Relaxed point defects in Nd2S2Se (Pnma)

Each is one defect in a periodic cell, named by the atoms that it adds and removes. Nearby atoms may have rearranged, and its site needn't be the most stable one. Unless it was free, the lattice is the bulk crystal's, which may come from another functional.

Se in place of one Nd atom (Nd23S24Se13, charge +3), loosely relaxed in r2SCAN+rVV10:
60
Lattice="0 0 10.8094 11.2504 0 0 0 12.0719 0" pbc="T T T"
Nd 9.124 9.033 0.049
Nd 9.119 5.053 0.053
S 6.988 7.041 0.609
S 7.063 2.911 0.695
S 7.056 11.169 0.689
S 10.809 11.122 1.348
S 10.811 2.967 1.35
S 10.773 7.044 1.394
Se 2.548 1 1.914
Nd 5.555 1.008 2.021
Nd 5.545 5.017 1.971
Nd 5.544 9.072 1.963
Se 2.593 4.957 2.195
Se 2.589 9.114 2.192
Se 0.515 1.012 3.209
Se 8.206 5.023 3.233
Se 8.199 9.072 3.235
Nd 11.137 4.976 3.395
Nd 11.133 9.114 3.391
Se 8.889 1.015 3.794
S 5.137 2.967 4.031
S 5.168 7.044 4.009
S 5.139 11.115 4.03
S 1.262 2.673 4.736
S 1.258 11.413 4.732
S 1.354 7.047 4.757
Nd 3.531 5.096 5.335
Nd 3.533 8.995 5.328
Nd 7.769 7.039 5.435
Nd 3.553 1.005 5.505
Nd 7.647 3.142 5.545
Nd 7.647 10.948 5.543
S 9.483 1.005 5.983
S 9.913 5.021 5.971
S 9.91 9.059 5.967
S 6.046 5.065 6.813
S 6.054 9.024 6.812
S 6.05 1.01 6.893
Nd 0.113 7.04 7.337
Nd 0.014 3.04 7.367
Nd 0.011 11.043 7.362
Se 2.959 3.11 7.508
Se 2.956 10.976 7.512
Se 3.038 7.043 7.568
Se 8.615 3.062 8.616
Se 8.662 7.052 8.626
Se 8.614 11.043 8.614
Nd 5.696 3.019 8.897
Nd 5.723 7.042 8.863
Nd 5.693 11.065 8.896
S 0.459 1.004 9.291
S 0.434 5.042 9.4
S 0.438 9.039 9.399
S 4.263 5.026 10.225
S 4.258 9.058 10.222
S 4.176 1.01 10.315
Nd 9.209 1.005 10.745
Nd 2.073 3.102 10.659
Nd 2.072 10.984 10.659
Nd 2.119 7.039 10.797

Se in place of one Nd atom (Nd23S24Se13, charge -1), loosely relaxed in r2SCAN+rVV10:
60
Lattice="0 0 10.8094 11.2504 0 0 0 12.0719 0" pbc="T T T"
Nd 9.133 5.03 0.032
Nd 9.132 9.053 0.03
Nd 9.131 1.005 0.092
S 6.971 7.039 0.539
S 7.018 2.999 0.601
S 7.018 11.081 0.6
S 10.799 7.044 1.316
S 10.78 3.03 1.391
S 10.781 11.056 1.392
Nd 5.536 5.011 1.923
Nd 5.535 9.072 1.923
Se 2.549 0.996 2.122
Nd 5.481 1.008 2.121
Se 2.595 5.054 2.12
Se 2.599 9.015 2.117
Se 8.262 1.01 3.202
Se 8.233 5.077 3.179
Se 8.234 9.014 3.179
Nd 11.138 5.051 3.416
Nd 11.138 9.025 3.414
Nd 11.236 1.005 3.47
S 5.195 3.101 3.966
S 5.14 7.041 3.987
S 5.191 10.983 3.966
S 1.345 3.138 4.793
S 1.369 7.041 4.768
S 1.343 10.945 4.791
Nd 3.524 4.984 5.245
Nd 3.524 9.096 5.246
Nd 7.732 3.011 5.403
Nd 7.758 7.038 5.42
Nd 7.732 11.066 5.396
S 9.875 1.001 5.982
S 9.865 5.025 5.986
S 9.866 9.047 5.986
Se 2.563 0.998 6.385
S 6.201 1.005 6.815
S 6.101 5.012 6.768
S 6.099 9.072 6.764
Nd 0.109 2.961 7.343
Nd 0.094 7.038 7.333
Nd 0.105 11.113 7.342
Se 3.046 7.037 7.508
Se 3.064 2.999 7.698
Se 3.068 11.076 7.698
Se 8.66 7.05 8.607
Se 8.731 11.066 8.648
Se 8.731 3.032 8.651
Nd 5.847 2.961 8.838
Nd 5.723 7.041 8.781
Nd 5.848 11.114 8.838
S 0.499 5.022 9.392
S 0.495 9.056 9.39
S 0.468 1.004 9.461
S 4.266 4.974 10.111
S 4.264 9.108 10.109
S 4.341 1.005 10.257
Nd 2.144 7.04 10.694
Nd 2.134 2.983 10.792
Nd 2.131 11.099 10.787

Se in place of one Nd atom (Nd23S24Se13, charge -3), loosely relaxed in r2SCAN+rVV10:
60
Lattice="0 0 10.8094 11.2504 0 0 0 12.0719 0" pbc="T T T"
Nd 9.07 1.022 0.086
Nd 9.101 5.024 0.063
Nd 9.1 9.066 0.053
S 6.93 2.968 0.623
S 7.011 7.021 0.577
S 6.931 11.071 0.574
S 10.77 7.06 1.349
S 10.732 3.055 1.366
S 10.723 11.072 1.373
Nd 5.513 8.948 1.886
Se 2.417 1.077 1.955
Nd 5.518 5.009 1.995
Se 2.565 5.063 2.125
Nd 5.379 0.971 2.168
Se 2.606 9.133 2.181
Se 8.226 5.081 3.216
Se 8.189 9.069 3.24
Se 8.225 1.02 3.273
Nd 11.143 5.052 3.445
Nd 11.105 9.037 3.435
Nd 11.194 1.047 3.476
S 5.213 3.147 4
S 5.106 7.038 4.031
S 5.695 10.793 3.973
Se 3.99 12.007 4.649
S 1.309 3.113 4.778
S 1.358 7.059 4.791
S 1.089 11.002 4.815
Nd 3.479 9.206 5.323
Nd 3.484 4.932 5.377
Nd 7.746 3.026 5.452
Nd 7.729 7.054 5.452
Nd 7.966 11.109 5.608
S 9.943 1.081 6.047
S 9.856 5.065 6.012
S 9.874 8.99 6.03
S 6.106 5.036 6.795
S 6.115 9.086 6.798
S 6.32 1.014 6.885
Nd 0.155 3.055 7.357
Nd 0.116 7.049 7.368
Nd 0.143 11.09 7.404
Se 3.041 7.068 7.549
Se 3.013 3.053 7.662
Se 2.945 11.027 7.745
Se 8.65 7.056 8.633
Se 8.685 3.084 8.678
Se 8.693 11.059 8.673
Nd 5.711 2.987 8.825
Nd 5.723 7.047 8.822
Nd 5.682 11.107 8.799
S 0.417 1.045 9.422
S 0.442 5.09 9.436
S 0.43 9.024 9.445
S 4.294 5.07 10.218
S 4.256 9.021 10.19
S 4.291 1.011 10.263
Nd 2.134 3.055 10.668
Nd 2.138 7.061 10.744
Nd 2.112 11.097 10.707

Se in place of one Nd atom (Nd23S24Se13, charge -2, atomic moments summing to 0.7 μB), relaxed in r2SCAN+rVV10:
60
Lattice="0 0 10.8094 11.2504 0 0 0 12.0719 0" pbc="T T T"
Nd 9.111 5.038 0.035
Nd 9.105 9.071 0.047
Nd 9.114 1.034 0.059
S 6.975 3.044 0.567
S 6.995 7.068 0.577
S 6.975 11.099 0.573
S 10.773 7.056 1.336
S 10.767 3.039 1.356
S 10.75 11.072 1.381
Nd 5.514 9.048 1.936
Nd 5.492 1.095 2.01
Nd 5.517 5.052 1.99
Se 2.553 1.034 2.075
Se 2.57 5.05 2.127
Se 2.588 9.064 2.17
Se 8.266 1.041 3.213
Se 8.232 5.088 3.195
Se 8.2 9.074 3.212
Nd 11.142 5.039 3.434
Nd 11.118 9.019 3.425
Nd 11.242 1.029 3.469
S 5.384 11.081 3.88
S 5.214 3.093 3.977
S 5.12 7.05 4.018
S 1.299 3.1 4.78
S 1.351 7.03 4.801
S 1.197 10.965 4.813
Nd 7.756 3.04 5.406
Nd 3.484 4.883 5.365
Nd 7.742 7.054 5.432
Nd 3.482 9.05 5.365
Nd 7.853 11.097 5.462
Se 3.849 11.91 5.503
S 9.915 1.031 6
S 9.855 5.059 6.002
S 9.858 9.026 6.001
S 6.289 1.01 6.842
S 6.107 5.044 6.77
S 6.104 9.086 6.76
Nd 0.136 3.03 7.342
Nd 0.098 7.051 7.366
Nd 0.087 11.089 7.377
Se 3.042 7.025 7.558
Se 3 3.044 7.661
Se 2.928 10.957 7.79
Se 8.677 3.053 8.631
Se 8.646 7.062 8.62
Se 8.679 11.06 8.645
Nd 5.703 3.024 8.794
Nd 5.723 7.056 8.819
Nd 5.736 11.097 8.82
S 0.45 1.021 9.42
S 0.444 5.066 9.421
S 0.452 9.051 9.427
S 4.291 1.016 10.199
S 4.292 5.071 10.216
S 4.27 9.057 10.202
Nd 2.14 3.035 10.694
Nd 2.134 7.054 10.736
Nd 2.111 11.1 10.788

Nd in place of one S atom (Nd25S23Se12, charge +3), loosely relaxed in r2SCAN+rVV10:
60
Lattice="0 0 10.8094 11.2504 0 0 0 12.0719 0" pbc="T T T"
Nd 9.111 5.042 0.047
Nd 9.115 9.058 0.038
Nd 8.392 0.981 0.519
S 6.805 3.137 0.623
S 7.027 7.04 0.599
S 6.79 10.925 0.613
S 10.759 2.879 1.217
S 10.77 11.232 1.186
S 10.798 7.042 1.325
Se 2.502 1.005 2.017
Nd 5.515 5.104 2.009
Nd 5.507 8.974 2.009
Nd 5.378 1.003 2.058
Se 2.598 5.063 2.136
Se 2.595 9.019 2.147
Se 8.255 4.99 3.193
Se 8.253 9.104 3.186
Se 8.171 1.004 3.375
Nd 11.171 1.003 3.424
Nd 11.18 5.054 3.384
Nd 11.175 9.031 3.382
S 5.137 3.028 4.052
S 5.166 7.044 4.098
S 5.136 11.051 4.055
S 1.447 3.03 4.662
S 1.431 11.052 4.676
S 1.358 7.048 4.792
Nd 3.549 1.011 5.401
Nd 3.536 5.048 5.377
Nd 7.788 7.04 5.404
Nd 3.525 9.044 5.378
Nd 7.758 3.04 5.455
Nd 7.755 11.041 5.456
S 9.909 5.05 5.966
S 9.892 9.02 5.965
S 10.01 1.007 6.077
S 6.169 1.004 6.799
S 6.174 5.02 6.795
S 6.164 9.068 6.797
Nd 0.218 3.155 7.131
Nd 0.18 10.906 7.15
Nd 0.131 7.033 7.393
Se 3.06 2.987 7.586
Se 3.064 7.04 7.58
Se 3.01 11.116 7.62
Se 8.71 7.047 8.628
Se 8.823 2.892 8.763
Nd 5.755 3.026 8.797
Nd 5.792 7.043 8.826
Nd 5.743 11.056 8.795
Se 8.828 11.226 8.771
S 0.517 4.941 9.399
S 0.513 9.113 9.407
Nd 10.835 1.083 9.859
S 4.327 1.005 10.182
S 4.324 5.078 10.188
S 4.311 9.006 10.191
Nd 2.369 3.149 10.725
Nd 2.16 7.035 10.698
Nd 2.341 10.931 10.742

Nd in place of one S atom (Nd25S23Se12, charge +5), loosely relaxed in r2SCAN+rVV10:
60
Lattice="0 0 10.8094 11.2504 0 0 0 12.0719 0" pbc="T T T"
Nd 9.174 1.011 0.046
Nd 9.131 5.123 0.091
Nd 9.133 8.976 0.085
S 7.101 2.954 0.648
S 6.959 7.046 0.561
S 7.099 11.137 0.639
S 10.774 2.98 1.29
S 10.78 11.108 1.284
S 10.803 7.048 1.382
Nd 5.557 1.008 1.894
Nd 5.497 5.056 1.923
Nd 5.502 9.036 1.924
Se 2.732 0.994 2.085
Se 2.575 4.99 2.167
Se 2.577 9.075 2.168
Se 8.215 5.135 3.109
Se 8.216 8.961 3.112
Nd 0.196 1.009 3.171
Nd 11.152 5.02 3.42
Nd 11.153 9.069 3.417
S 5.048 2.989 3.924
S 5.053 11.096 3.93
S 5.155 7.042 3.993
Se 8.783 1.005 4.213
S 1.324 2.961 4.818
S 1.334 7.041 4.775
S 1.328 11.122 4.813
Nd 7.428 3.39 5.187
Nd 7.436 10.689 5.199
Nd 3.472 5.083 5.315
Nd 3.469 9.007 5.314
Nd 3.461 1.007 5.393
Nd 7.775 7.044 5.472
S 9.852 5.018 5.956
S 9.861 9.049 5.956
S 6.25 1.01 6.839
S 6.034 5.088 6.792
S 6.027 8.996 6.794
Nd 8.983 1.015 7.122
Nd 0.058 7.037 7.348
Nd 0.346 3.345 7.405
Nd 0.338 10.743 7.4
Se 3.137 3.019 7.579
Se 2.985 7.04 7.563
Se 3.133 11.061 7.578
Se 8.7 3.244 8.607
Se 8.645 7.047 8.627
Se 8.695 10.851 8.583
Nd 5.685 7.043 8.843
S 0.192 1.008 8.947
Nd 5.738 3.047 8.888
Nd 5.736 11.038 8.883
S 0.511 5.087 9.479
S 0.51 8.992 9.47
S 4.269 1.009 10.168
S 4.261 5.012 10.198
S 4.262 9.076 10.2
Nd 2.181 3.062 10.759
Nd 2.168 7.043 10.79
Nd 2.18 11.019 10.755

Nd in place of one S atom (Nd25S23Se12, charge +4, atomic moments summing to 0.6 μB), loosely relaxed in r2SCAN+rVV10:
60
Lattice="0 0 10.8094 11.2504 0 0 0 12.0719 0" pbc="T T T"
Nd 9.123 5.045 0.042
Nd 9.13 9.048 0.03
Nd 8.47 0.983 0.55
S 6.805 3.094 0.622
S 7.031 7.042 0.601
S 6.79 10.974 0.617
S 10.801 11.258 1.145
S 10.787 2.852 1.174
S 10.805 7.043 1.318
Se 2.499 1.003 2.04
Nd 5.531 5.104 2.011
Nd 5.525 8.976 2.009
Nd 5.352 1.005 2.058
Se 2.612 5.083 2.155
Se 2.608 8.987 2.161
Se 8.264 4.977 3.175
Se 8.263 9.117 3.17
Se 8.171 1.005 3.375
Nd 11.176 1 3.426
Nd 11.183 5.064 3.375
Nd 11.181 9.018 3.377
S 5.132 3.02 4.053
S 5.162 7.045 4.095
S 5.127 11.059 4.057
S 1.449 3.038 4.653
S 1.435 11.043 4.67
S 1.36 7.043 4.8
Nd 3.527 1.009 5.426
Nd 7.746 3.039 5.446
Nd 3.537 5.05 5.382
Nd 7.768 7.039 5.389
Nd 3.526 9.04 5.387
Nd 7.741 11.041 5.444
S 9.875 8.996 5.949
S 9.884 5.073 5.95
S 10.028 1.008 6.087
S 6.156 1.004 6.805
S 6.167 5.007 6.799
S 6.162 9.081 6.804
Nd 0.19 3.214 7.093
Nd 0.151 10.854 7.114
Nd 0.127 7.037 7.398
Se 3.013 2.982 7.627
Se 3.062 7.037 7.589
Se 2.97 11.119 7.657
Se 8.709 7.045 8.629
Se 8.836 2.884 8.766
Nd 5.739 3.016 8.801
Nd 5.793 7.042 8.825
Nd 5.725 11.067 8.801
Se 8.848 11.243 8.778
S 0.515 4.936 9.401
S 0.515 9.111 9.409
Nd 10.887 1.087 9.752
S 4.261 1.008 10.188
S 4.337 5.081 10.196
S 4.326 9.003 10.198
Nd 2.166 7.037 10.695
Nd 2.373 3.196 10.782
Nd 2.351 10.889 10.799

Nd in place of one S atom (Nd25S23Se12, charge +2, atomic moments summing to 0.4 μB), loosely relaxed in r2SCAN+rVV10:
60
Lattice="0 0 10.8094 11.2504 0 0 0 12.0719 0" pbc="T T T"
Nd 9.111 5.048 0.049
Nd 9.12 9.043 0.046
Nd 8.403 0.977 0.533
S 6.809 3.128 0.629
S 7.02 7.039 0.596
S 6.786 10.939 0.624
S 10.756 11.213 1.204
S 10.753 2.905 1.258
S 10.792 7.036 1.344
Se 2.467 1.006 1.978
Nd 5.339 1.001 2.043
Nd 5.507 5.101 2.01
Nd 5.486 8.978 2.002
Se 2.602 5.062 2.142
Se 2.589 9.02 2.145
Se 8.248 4.995 3.195
Se 8.242 9.094 3.189
Se 8.151 1.007 3.376
Nd 11.16 0.999 3.435
Nd 11.181 5.049 3.382
Nd 11.181 9.044 3.384
S 5.139 3.02 4.044
S 5.139 11.055 4.046
S 5.166 7.043 4.085
S 1.452 3.022 4.674
S 1.438 11.067 4.695
S 1.36 7.043 4.793
Nd 3.545 1.005 5.398
Nd 3.529 5.048 5.361
Nd 7.787 7.044 5.406
Nd 3.517 9.04 5.365
Nd 7.768 3.043 5.461
Nd 7.772 11.04 5.462
S 9.904 5.057 5.955
S 9.898 9.025 5.959
S 10.003 1.008 6.083
S 6.175 1.004 6.8
S 6.172 5.018 6.79
S 6.174 9.067 6.788
Nd 0.206 3.178 7.141
Nd 0.199 10.896 7.2
Nd 0.132 7.046 7.386
Se 3.059 2.999 7.582
Se 3.07 7.03 7.569
Se 3.061 11.07 7.586
Se 8.707 7.04 8.624
Se 8.817 2.898 8.759
Nd 5.766 3.029 8.797
Nd 5.795 7.045 8.814
Nd 5.76 11.049 8.798
Se 8.844 11.224 8.792
S 0.517 4.969 9.399
S 0.51 9.051 9.407
Nd 10.865 1.112 9.909
S 4.316 1.012 10.164
S 4.333 5.088 10.188
S 4.32 8.995 10.184
Nd 2.378 3.171 10.701
Nd 2.158 7.045 10.711
Nd 2.331 10.923 10.683

Nd in place of one Se atom (Nd25S24Se11, charge +5), loosely relaxed in r2SCAN+rVV10:
60
Lattice="0 0 10.8094 11.2504 0 0 0 12.0719 0" pbc="T T T"
Nd 9.14 5.073 0.015
S 3.755 0.863 0.24
S 7.034 3.057 0.538
S 7.01 7.06 0.567
S 7.038 11.138 0.572
S 10.791 7.099 1.349
S 10.824 2.995 1.372
S 11.137 11.295 1.454
Nd 5.616 9.06 1.901
Nd 5.537 5.072 1.951
Nd 5.856 1.176 2.057
Se 2.599 5.004 2.13
Se 2.595 9.001 2.076
Nd 2.645 11.666 2.548
Se 8.224 5.03 3.185
Se 8.216 9.155 3.178
Se 8.266 0.961 3.29
Nd 11.183 5.076 3.375
Nd 11.092 9.062 3.4
Nd 10.965 1.181 3.561
S 5.074 2.991 4.022
S 5.14 7.095 3.997
S 4.97 11.199 3.951
S 1.485 2.952 4.728
S 1.39 7.113 4.729
S 1.345 11.229 4.824
Nd 3.504 5.087 5.341
Nd 7.751 3.077 5.448
Nd 7.757 7.053 5.386
Nd 3.536 8.99 5.44
Nd 7.768 11.054 5.497
Nd 3.615 1.166 5.738
S 9.904 5.019 5.922
S 9.876 9.068 5.943
S 9.803 1.043 6.073
S 6.095 5.039 6.747
S 6.096 9.107 6.77
S 6.137 1.021 6.91
Nd 0.099 3.048 7.314
Nd 0.067 7.017 7.264
Nd 11.226 11.081 7.323
Se 3.015 7.022 7.577
Se 3.044 11.059 7.571
Se 3.043 3.067 7.744
Se 8.691 3.086 8.591
Se 8.651 7.055 8.58
Se 8.633 11.049 8.596
Nd 5.786 3.127 8.814
Nd 5.746 7.042 8.802
Nd 5.746 11.031 8.86
S 0.475 1.005 9.326
S 0.344 8.945 9.324
S 0.441 5.056 9.37
S 4.289 5.05 10.203
S 4.282 9.022 10.173
Nd 2.018 10.82 10.23
Nd 9.193 1.043 10.737
Nd 2.033 3.152 10.663
Nd 2.13 6.965 10.659
Nd 9.089 9.02 10.789
